Relaxed structures from a DFT study of the reaction O-H* + Si2Cl6 → O-Si(SiCl3)Cl2* + HCl (first ligand exchange; SiCl3 = trichlorosilyl) on hydroxylated bixbyite In2O3(111), with 3.4 bridging OH per nm²

They can include metastable forms and reference structures, such as a clean host or a free molecule. Learned potentials proposed many of the starting structures, and made any amorphous part.

A slab (Cl5H11In48O78Si2), relaxed in r2SCAN+rVV10 with the first 49 atoms held:
144
Lattice="14.3236 0 0 -7.1618 12.4046 0 0 0 27.5" pbc="T T F"
H 4.276 0.312 6.001
H 11.913 3.546 6
H 5.291 8.563 6
H 0.086 6.326 6.257
H -1.729 9.163 6.256
H 1.632 9.319 6.257
O 4.125 0.157 6.938
O 12.12 3.493 6.937
O 5.232 8.755 6.94
O -0.043 6.332 7.211
O 1.694 9.202 7.21
O -1.659 9.272 7.21
O 3.449 5.996 7.622
O -3.696 6.416 7.621
O 0.241 12.394 7.621
O 8.838 3.029 7.812
O 5.363 3.233 7.812
O 7.277 6.14 7.812
O 10.528 0.13 7.859
O 2.008 3.218 7.858
O 8.942 9.052 7.859
In -1.904 5.331 8.169
In 3.492 8.091 8.17
In -1.595 11.385 8.169
In 3.666 1.933 8.328
In 7.031 1.986 8.265
In 10.812 2.209 8.328
In 9.084 5.096 8.264
In 5.364 5.319 8.264
In 7 8.26 8.328
In -0.003 8.269 8.389
In 1.7 5.216 8.525
In -3.497 8.32 8.525
In 1.79 11.269 8.525
In 0.347 2.245 8.673
In -5.394 10.978 8.673
In 5.04 11.583 8.672
O 1.87 0.644 8.817
O 12.826 1.298 8.816
O 6.782 10.46 8.818
O -0.257 4.351 9.133
O 3.517 10.007 9.134
O -3.268 10.448 9.133
O 5.279 0.783 9.196
O 11.002 4.181 9.196
O 5.198 7.437 9.195
O -1.653 7.294 9.305
O 1.667 7.327 9.305
O -0.021 10.185 9.306
O 7.315 2.245 10.329
O 5.454 4.942 10.326
O 8.722 5.207 10.331
O 10.549 1.84 10.53
O 3.478 2.346 10.524
O 7.451 8.216 10.525
O 1.94 4.882 10.687
O -3.903 8.279 10.692
O 1.959 11.647 10.694
O 0.294 2.022 10.844
O -5.559 11.138 10.847
O 5.259 11.647 10.847
In 2.055 0.872 11.168
In 5.405 1.293 11.2
In 12.541 1.348 11.156
In 10.501 4.048 11.207
In 5.566 7.071 11.205
In 6.887 10.185 11.169
In 0.001 4.141 11.309
In -3.579 10.333 11.315
In 3.572 10.332 11.316
In 7.161 4.132 11.368
In 8.759 1.198 11.473
In 3.818 4.221 11.46
In 1.784 6.927 11.454
In 8.904 6.987 11.466
In -2.057 7.392 11.458
In 0.267 10.488 11.452
O -0.297 6.249 11.771
O 1.881 9.03 11.779
O -1.6 9.533 11.783
O -1.932 3.387 11.939
O 5.194 9.04 11.944
O -3.267 12.386 11.947
O 6.865 0.052 12.114
O 10.841 5.929 12.135
O 3.766 6.418 12.118
O 5.599 3.042 12.378
O 8.888 3.309 12.378
O 6.998 6.032 12.376
O 12.665 0.943 13.294
O 1.646 0.98 13.312
O 7.183 10.484 13.314
O 9.106 0.813 13.494
O 0.269 3.945 13.483
O 3.323 4.071 13.462
O 9.026 7.485 13.467
O -3.882 10.198 13.489
O 3.602 10.663 13.495
O 1.492 6.976 13.779
O -1.854 7.623 13.806
O 0.376 10.239 13.83
In -0.34 6.03 13.956
In 2.098 9.079 13.962
In -1.769 9.685 13.965
In -1.684 3.063 14.1
In 5.367 9.414 14.112
In -3.688 12.342 14.11
In -7.159 12.402 14.22
In 7.273 0.026 14.282
In 3.501 6.051 14.318
In 10.656 6.346 14.331
In 10.877 0.191 14.413
In 1.891 2.933 14.467
In 8.957 2.956 14.456
In 5.225 3.169 14.452
In 7.282 6.289 14.452
In 8.753 9.295 14.469
O 3.798 8.13 14.725
O -2 5.059 14.774
O -1.799 11.615 14.772
O 7.045 2.116 14.879
O 8.958 5.048 14.887
O 5.47 5.234 14.886
O 3.672 1.837 15.037
O 10.893 2.272 14.994
O 6.916 8.3 15.045
O 0.022 1.943 15.399
O -5.495 11.408 15.406
O 5.46 11.472 15.392
O 2.161 4.793 15.679
O -4.099 8.129 15.692
O 2.036 11.951 15.811
H -0.129 1.948 16.351
H 5.47 11.365 16.351
H -5.423 11.523 16.359
H 2.283 4.8 16.633
H -4.185 8.007 16.641
Cl 1.222 8.4 16.91
Si 2.013 11.848 17.392
Cl 4.347 9.148 17.819
Si 2.384 9.654 18.091
Cl 7.382 0.042 18.172
Cl 10.694 0.54 18.261
Cl 1.88 9.271 20.027

A slab (Cl5H11In48O78Si2), relaxed in r2SCAN+rVV10 with the first 49 atoms held:
144
Lattice="14.3236 0 0 -7.1618 12.4046 0 0 0 27.5" pbc="T T F"
H 4.276 0.312 6.001
H 11.913 3.546 6
H 5.291 8.563 6
H 0.086 6.326 6.257
H -1.729 9.163 6.256
H 1.632 9.319 6.257
O 4.125 0.157 6.938
O 12.12 3.493 6.937
O 5.232 8.755 6.94
O -0.043 6.332 7.211
O 1.694 9.202 7.21
O -1.659 9.272 7.21
O 3.449 5.996 7.621
O -3.697 6.417 7.621
O 0.241 12.394 7.621
O 8.838 3.029 7.812
O 5.363 3.233 7.812
O 7.277 6.14 7.812
O 10.528 0.131 7.859
O 2.008 3.218 7.858
O 8.942 9.053 7.859
In -1.904 5.331 8.169
In 3.492 8.091 8.17
In -1.595 11.385 8.169
In 3.666 1.933 8.328
In 7.031 1.986 8.265
In 10.812 2.209 8.328
In 9.084 5.096 8.264
In 5.364 5.319 8.264
In 7 8.26 8.328
In -0.003 8.269 8.389
In 1.7 5.216 8.525
In -3.497 8.32 8.525
In 1.79 11.269 8.525
In 0.347 2.245 8.673
In -5.394 10.978 8.673
In 5.04 11.583 8.672
O 1.87 0.644 8.817
O 12.826 1.298 8.816
O 6.782 10.46 8.818
O -0.257 4.351 9.133
O 3.517 10.007 9.134
O -3.268 10.448 9.133
O 5.279 0.783 9.196
O 11.002 4.181 9.196
O 5.197 7.437 9.195
O -1.653 7.294 9.305
O 1.667 7.327 9.305
O -0.021 10.185 9.306
O 7.324 2.232 10.338
O 5.452 4.939 10.327
O 8.722 5.178 10.339
O 10.541 1.828 10.55
O 3.47 2.358 10.521
O 7.466 8.2 10.515
O 1.935 4.899 10.692
O -3.9 8.271 10.693
O 1.951 11.654 10.702
O 0.293 2.029 10.842
O -5.556 11.138 10.841
O 5.274 11.645 10.834
In 2.051 0.874 11.158
In 5.387 1.314 11.188
In 12.545 1.342 11.157
In 10.496 4.026 11.209
In 5.576 7.055 11.202
In 6.895 10.174 11.159
In -0.002 4.149 11.313
In -3.578 10.331 11.31
In 3.584 10.316 11.284
In 7.161 4.112 11.372
In 8.761 1.179 11.531
In 3.806 4.239 11.464
In 1.78 6.953 11.475
In 8.911 6.97 11.463
In -2.059 7.384 11.461
In 0.264 10.486 11.456
O -0.293 6.254 11.784
O 1.879 9.052 11.8
O -1.602 9.534 11.784
O -1.933 3.381 11.943
O 5.218 9.018 11.923
O -3.272 12.391 11.944
O 6.846 0.071 12.095
O 10.835 5.91 12.13
O 3.764 6.435 12.124
O 5.576 3.054 12.377
O 8.891 3.253 12.403
O 7.005 6.009 12.376
O 12.663 0.942 13.295
O 1.633 0.991 13.298
O 7.2 10.48 13.297
O 3.677 10.681 13.383
O 0.26 3.954 13.485
O 3.305 4.107 13.471
O 9.025 7.462 13.469
O -3.896 10.187 13.47
O 9.042 0.74 13.638
O 1.486 7.044 13.796
O -1.87 7.61 13.79
O 0.34 10.289 13.825
In -0.323 6.044 13.977
In 2.119 9.208 14.004
In -1.79 9.669 13.968
In -1.694 3.054 14.104
In 5.38 9.412 14.085
In -3.734 12.348 14.098
In 7.111 0.076 14.235
In -7.155 12.399 14.207
In 3.471 6.108 14.325
In 10.657 6.331 14.328
In 10.901 0.129 14.42
In 5.177 3.22 14.447
In 8.943 2.933 14.49
In 1.875 2.953 14.47
In 7.281 6.282 14.45
In 8.754 9.284 14.455
O -1.997 5.051 14.777
O 3.782 8.188 14.758
O -1.876 11.602 14.781
O 6.986 2.156 14.863
O 8.953 5.028 14.89
O 5.443 5.277 14.889
O 3.649 1.851 15.026
O 10.884 2.22 15.009
O 6.919 8.296 15.029
O 0.018 1.947 15.396
O -5.485 11.411 15.392
O 5.515 11.453 15.373
O 2.132 4.828 15.67
O -4.085 8.131 15.678
O 2.567 11.145 15.764
H -0.127 1.949 16.349
H 5.486 11.343 16.33
H -5.407 11.536 16.344
H 2.177 4.888 16.629
H -4.142 8.032 16.632
Cl -0.201 8.33 16.676
Si 2.004 11.149 17.232
Cl 0.359 12.401 17.368
Si 1.241 9.063 17.975
Cl 2.736 7.678 18.052
Cl 3.392 11.781 18.62
Cl 0.371 9.217 19.811
